Relaxed structures from a DFT study of interstitial H next to interstitial N in HfO2 (P21/c)

They can include metastable forms, forms that only their symmetry keeps from distorting, and reference structures, such as a clean host or a free molecule. Many lattices were held, and may come from another functional. Learned potentials proposed many of the starting structures, and made any amorphous part.

A supercell with the defect (1 H, 32 Hf, 1 N and 64 O atoms), relaxed in r2SCAN:
98
Lattice="1.7293 0 -10.4475 9.3624 0 5.2101 -5.1136 -10.3633 0.0068" pbc="T T T"
O -1.318 -8.624 -9.628
Hf 0.389 -2.374 -9.316
Hf -2.49 -10.14 -8.886
O -0.748 -6.046 -8.668
O 4.349 -0.848 -8.661
O 1.047 -9.017 -7.945
O 1.047 -3.86 -7.938
O 1.56 -6.521 -7.739
O 1.549 -1.339 -7.728
O -1.761 -9.511 -7.003
O 3.362 -4.327 -7.029
Hf -0.028 -5.429 -6.756
Hf 5.09 -5.387 -6.759
Hf 5.089 -0.214 -6.751
Hf 2.207 -7.999 -6.328
Hf 2.198 -2.808 -6.324
Hf 7.294 -2.796 -6.311
O 3.933 -6.922 -6.059
O 3.934 -1.747 -6.055
O -1.188 -6.951 -6.046
O 0.63 -9.113 -5.334
O 5.737 -9.107 -5.302
O 0.641 -3.964 -5.333
O 5.738 -3.928 -5.348
O 1.12 -6.454 -5.125
O 6.227 -6.447 -5.125
O 1.176 -1.283 -5.136
O 6.226 -1.251 -5.116
O -2.192 -8.633 -4.395
O 2.929 -8.627 -4.414
O 2.935 -3.457 -4.415
O 8.025 -3.447 -4.391
Hf -0.419 -2.434 -4.24
Hf 4.656 -2.377 -4.152
Hf -0.457 -7.56 -4.142
Hf 4.657 -7.562 -4.133
Hf -3.356 -10.154 -3.687
Hf 1.754 -10.142 -3.695
Hf 1.766 -4.979 -3.704
Hf 6.873 -4.991 -3.714
O 8.617 -0.803 -3.452
O -1.624 -6.028 -3.438
O 3.494 -6.037 -3.44
O 3.482 -0.862 -3.437
O 0.181 -9.024 -2.722
O 5.282 -9.038 -2.699
O 5.301 -3.852 -2.742
O 0.203 -3.833 -2.737
O 0.682 -6.512 -2.509
O 5.787 -6.538 -2.516
O 0.63 -1.3 -2.505
O 5.794 -1.34 -2.52
O -2.63 -9.51 -1.794
O 2.465 -9.534 -1.751
O 7.558 -4.441 -1.801
O 2.494 -4.326 -1.797
Hf -0.891 -5.382 -1.538
Hf 4.232 -5.393 -1.536
Hf 9.304 -0.254 -1.509
Hf 4.227 -0.223 -1.539
Hf 1.322 -7.968 -1.076
Hf 6.418 -7.999 -1.083
Hf 1.319 -2.804 -1.101
Hf 6.456 -2.841 -1.146
O 8.308 -1.995 -1.079
O -2.062 -6.908 -0.832
O 3.068 -6.921 -0.84
O 3.043 -1.726 -0.831
O -0.258 -9.12 -0.116
O 4.852 -9.112 -0.09
O -0.258 -3.901 -0.116
O 4.859 -3.928 -0.122
O 0.227 -6.401 0.085
O 5.363 -6.428 0.098
O 0.248 -1.255 0.133
O 5.367 -1.272 0.09
O 7.196 -3.474 0.733
O 2.047 -3.426 0.803
O 1.939 -8.422 0.889
N 8.004 -0.419 0.916
Hf -1.31 -7.554 1.076
Hf 3.77 -7.503 1.088
Hf 3.787 -2.37 1.073
H 3.428 -10.032 1.347
Hf 0.864 -10.141 1.499
Hf 0.884 -4.95 1.513
Hf 6.008 -4.949 1.504
O 2.655 -5.955 1.767
O 7.532 -1.207 2.076
O 4.4 -9.014 2.515
O 4.446 -3.828 2.491
O 4.934 -6.506 2.71
O 4.902 -1.322 2.719
O 1.663 -9.517 3.393
O 6.755 -4.288 3.4
Hf 8.491 -0.233 3.811
Hf 5.579 -7.98 4.132
O 7.274 -1.708 4.477

A supercell with the defect (1 H, 32 Hf, 1 N and 64 O atoms), relaxed in HSE06:
98
Lattice="1.7293 0 -10.4475 9.3624 0 5.2101 -5.1136 -10.3633 0.0068" pbc="T T T"
O -1.308 -8.64 -9.646
Hf 0.386 -2.373 -9.318
Hf -2.486 -10.139 -8.886
O -0.758 -6.064 -8.65
O 4.338 -0.865 -8.643
O 1.057 -9.017 -7.953
O 1.057 -3.861 -7.947
O 1.55 -6.519 -7.731
O 1.539 -1.337 -7.722
O -1.75 -9.494 -7.021
O 3.372 -4.308 -7.047
Hf -0.031 -5.431 -6.756
Hf 5.085 -5.387 -6.759
Hf 5.086 -0.215 -6.752
Hf 2.212 -8.002 -6.329
Hf 2.201 -2.807 -6.323
Hf 7.299 -2.797 -6.312
O -1.201 -6.934 -6.029
O 3.922 -6.907 -6.042
O 3.923 -1.729 -6.038
O 5.748 -3.926 -5.357
O 0.641 -9.112 -5.343
O 5.746 -9.107 -5.311
O 0.649 -3.961 -5.339
O 1.108 -6.456 -5.118
O 6.216 -6.449 -5.117
O 1.167 -1.288 -5.13
O 6.215 -1.253 -5.108
O -2.183 -8.651 -4.413
O 2.939 -8.645 -4.431
O 2.946 -3.474 -4.434
O 8.036 -3.464 -4.411
Hf -0.423 -2.435 -4.242
Hf 4.651 -2.376 -4.152
Hf -0.462 -7.559 -4.143
Hf 4.652 -7.561 -4.133
Hf -3.355 -10.154 -3.686
Hf 1.758 -10.142 -3.696
Hf 1.77 -4.978 -3.704
Hf 6.878 -4.99 -3.714
O 3.482 -6.054 -3.424
O -1.634 -6.044 -3.421
O 3.471 -0.879 -3.419
O 8.606 -0.82 -3.437
O 5.312 -3.854 -2.75
O 0.192 -9.026 -2.731
O 5.293 -9.038 -2.707
O 0.215 -3.834 -2.745
O 0.672 -6.509 -2.502
O 5.777 -6.535 -2.509
O 0.622 -1.296 -2.495
O 5.783 -1.339 -2.512
O -2.619 -9.493 -1.812
O 2.474 -9.521 -1.765
O 7.57 -4.423 -1.82
O 2.507 -4.308 -1.816
Hf -0.895 -5.383 -1.538
Hf 4.228 -5.394 -1.538
Hf 9.301 -0.257 -1.51
Hf 4.223 -0.223 -1.54
Hf 1.327 -7.968 -1.077
Hf 6.421 -8.002 -1.082
Hf 1.324 -2.805 -1.102
Hf 6.458 -2.844 -1.147
O 8.297 -1.981 -1.061
O -2.073 -6.892 -0.815
O 3.059 -6.903 -0.825
O 3.034 -1.708 -0.812
O -0.247 -9.118 -0.124
O 4.86 -9.114 -0.097
O -0.246 -3.9 -0.125
O 4.87 -3.928 -0.131
O 0.216 -6.402 0.092
O 5.353 -6.431 0.105
O 0.236 -1.255 0.14
O 5.356 -1.271 0.098
O 7.202 -3.486 0.722
O 2.059 -3.444 0.784
O 1.95 -8.434 0.869
N 8.002 -0.428 0.944
Hf -1.315 -7.553 1.076
Hf 3.766 -7.5 1.088
Hf 3.784 -2.369 1.073
H 3.428 -10.038 1.362
Hf 0.867 -10.138 1.496
Hf 0.888 -4.948 1.513
Hf 6.012 -4.949 1.504
O 2.643 -5.973 1.785
O 7.533 -1.208 2.078
O 4.413 -9.012 2.507
O 4.456 -3.829 2.483
O 4.923 -6.502 2.718
O 4.893 -1.32 2.726
O 1.673 -9.505 3.376
O 6.764 -4.275 3.385
Hf 8.487 -0.234 3.813
Hf 5.583 -7.98 4.132
O 7.265 -1.694 4.492

A supercell with the defect (1 H, 32 Hf, 1 N and 64 O atoms), relaxed in PBEsol:
98
Lattice="1.7293 0 -10.4475 9.3624 0 5.2101 -5.1136 -10.3633 0.0068" pbc="T T T"
O -1.315 -8.624 -9.629
Hf 0.392 -2.369 -9.316
Hf -2.493 -10.135 -8.885
O -0.75 -6.046 -8.666
O 4.347 -0.849 -8.658
O 1.048 -9.016 -7.944
O 1.047 -3.859 -7.937
O 1.559 -6.521 -7.74
O 1.547 -1.338 -7.728
O -1.758 -9.51 -7.004
O 3.364 -4.327 -7.031
Hf -0.026 -5.435 -6.756
Hf 5.092 -5.393 -6.758
Hf 5.092 -0.219 -6.751
Hf 2.205 -8.006 -6.33
Hf 2.195 -2.813 -6.325
Hf 7.292 -2.802 -6.312
O 3.93 -6.922 -6.056
O 3.932 -1.747 -6.055
O -1.193 -6.95 -6.044
O 0.63 -9.113 -5.333
O 5.739 -9.108 -5.301
O 0.64 -3.964 -5.332
O 5.738 -3.929 -5.347
O 1.118 -6.454 -5.127
O 6.226 -6.447 -5.127
O 1.178 -1.283 -5.138
O 6.226 -1.251 -5.119
O -2.191 -8.635 -4.397
O 2.931 -8.63 -4.417
O 2.936 -3.458 -4.418
O 8.028 -3.448 -4.396
Hf -0.417 -2.429 -4.24
Hf 4.657 -2.373 -4.152
Hf -0.456 -7.555 -4.142
Hf 4.658 -7.558 -4.133
Hf -3.36 -10.151 -3.688
Hf 1.751 -10.138 -3.697
Hf 1.763 -4.974 -3.704
Hf 6.872 -4.986 -3.715
O -1.627 -6.029 -3.436
O 3.49 -6.039 -3.437
O 3.479 -0.863 -3.436
O 8.613 -0.807 -3.449
O 0.181 -9.024 -2.721
O 5.281 -9.038 -2.697
O 5.301 -3.853 -2.741
O 0.204 -3.833 -2.735
O 0.68 -6.513 -2.511
O 5.787 -6.538 -2.518
O 0.628 -1.301 -2.506
O 5.793 -1.342 -2.523
O -2.629 -9.511 -1.796
O 2.466 -9.534 -1.755
O 7.561 -4.439 -1.804
O 2.497 -4.325 -1.799
Hf -0.889 -5.386 -1.538
Hf 4.234 -5.398 -1.536
Hf 9.303 -0.26 -1.505
Hf 4.229 -0.227 -1.54
Hf 1.32 -7.973 -1.077
Hf 6.414 -8.005 -1.083
Hf 1.318 -2.809 -1.102
Hf 6.452 -2.846 -1.146
O 8.303 -1.994 -1.073
O -2.064 -6.908 -0.83
O 3.065 -6.92 -0.838
O 3.041 -1.725 -0.828
O -0.258 -9.12 -0.116
O 4.85 -9.113 -0.088
O -0.257 -3.902 -0.115
O 4.859 -3.928 -0.121
O 0.227 -6.4 0.084
O 5.362 -6.428 0.096
O 0.248 -1.256 0.135
O 5.368 -1.271 0.086
O 7.196 -3.473 0.734
O 2.051 -3.428 0.801
O 1.942 -8.423 0.884
N 8.01 -0.412 0.922
Hf -1.307 -7.55 1.077
Hf 3.771 -7.497 1.088
Hf 3.79 -2.365 1.073
H 3.442 -10.01 1.358
Hf 0.865 -10.138 1.496
Hf 0.881 -4.945 1.513
Hf 6.006 -4.945 1.504
O 2.651 -5.956 1.77
O 7.534 -1.202 2.072
O 4.399 -9.013 2.516
O 4.446 -3.828 2.493
O 4.933 -6.507 2.708
O 4.904 -1.323 2.715
O 1.667 -9.517 3.389
O 6.756 -4.29 3.399
Hf 8.495 -0.237 3.812
Hf 5.578 -7.985 4.132
O 7.273 -1.709 4.474

A supercell with the defect (1 H, 32 Hf, 1 N and 64 O atoms), relaxed in RPBE:
98
Lattice="1.7293 0 -10.4475 9.3624 0 5.2101 -5.1136 -10.3633 0.0068" pbc="T T T"
O -1.34 -8.586 -9.591
Hf 0.39 -2.374 -9.312
Hf -2.494 -10.14 -8.883
O -0.725 -6.005 -8.703
O 4.373 -0.81 -8.697
O 1.029 -9.013 -7.934
O 1.037 -3.859 -7.929
O 1.573 -6.525 -7.749
O 1.566 -1.343 -7.736
O -1.786 -9.549 -6.965
O 3.341 -4.367 -6.993
Hf -0.026 -5.428 -6.757
Hf 5.096 -5.39 -6.76
Hf 5.091 -0.213 -6.751
Hf 2.203 -7.997 -6.327
Hf 2.198 -2.811 -6.326
Hf 7.289 -2.796 -6.307
O -1.164 -6.988 -6.081
O 3.955 -6.954 -6.09
O 3.959 -1.785 -6.091
O 0.615 -9.117 -5.323
O 5.725 -9.109 -5.291
O 0.632 -3.971 -5.325
O 5.723 -3.933 -5.337
O 1.134 -6.449 -5.133
O 6.242 -6.442 -5.135
O 1.192 -1.275 -5.145
O 6.239 -1.246 -5.124
O -2.215 -8.594 -4.357
O 2.905 -8.589 -4.38
O 2.911 -3.419 -4.378
O 7.999 -3.411 -4.353
Hf -0.409 -2.433 -4.243
Hf 4.659 -2.377 -4.151
Hf -0.453 -7.559 -4.142
Hf 4.659 -7.562 -4.132
Hf -3.358 -10.153 -3.686
Hf 1.751 -10.14 -3.695
Hf 1.765 -4.98 -3.701
Hf 6.868 -4.99 -3.711
O -1.601 -5.995 -3.471
O 3.519 -6 -3.471
O 3.507 -0.824 -3.472
O 8.64 -0.767 -3.485
O 0.166 -9.019 -2.71
O 5.266 -9.034 -2.688
O 0.189 -3.829 -2.727
O 5.285 -3.846 -2.729
O 0.697 -6.518 -2.518
O 5.801 -6.543 -2.525
O 0.64 -1.307 -2.519
O 5.809 -1.342 -2.529
O -2.655 -9.547 -1.758
O 7.532 -4.477 -1.766
O 2.47 -4.364 -1.758
O 2.446 -9.561 -1.727
Hf -0.887 -5.381 -1.54
Hf 4.235 -5.393 -1.533
Hf 9.306 -0.253 -1.508
Hf 4.231 -0.224 -1.539
Hf 1.318 -7.97 -1.075
Hf 6.416 -7.998 -1.082
Hf 1.313 -2.804 -1.1
Hf 6.458 -2.837 -1.145
O 8.332 -2.024 -1.119
O 3.089 -6.96 -0.87
O -2.04 -6.942 -0.865
O 3.064 -1.762 -0.867
O -0.274 -9.123 -0.106
O 4.842 -9.111 -0.082
O -0.275 -3.904 -0.106
O 4.847 -3.929 -0.111
O 0.242 -6.396 0.075
O 5.376 -6.424 0.089
O 0.266 -1.253 0.126
O 5.378 -1.27 0.079
O 2.023 -3.391 0.84
O 7.187 -3.449 0.753
O 1.92 -8.399 0.924
N 8 -0.412 0.879
Hf -1.308 -7.552 1.077
Hf 3.771 -7.507 1.088
Hf 3.79 -2.371 1.072
H 3.434 -10.024 1.311
Hf 0.858 -10.14 1.503
Hf 0.882 -4.951 1.513
Hf 6.006 -4.948 1.503
O 2.681 -5.92 1.731
O 7.535 -1.197 2.059
O 4.377 -9.018 2.524
O 4.433 -3.825 2.502
O 4.951 -6.516 2.699
O 4.914 -1.327 2.711
O 1.641 -9.543 3.426
O 6.735 -4.318 3.431
Hf 8.495 -0.232 3.811
Hf 5.577 -7.982 4.134
O 7.292 -1.737 4.454
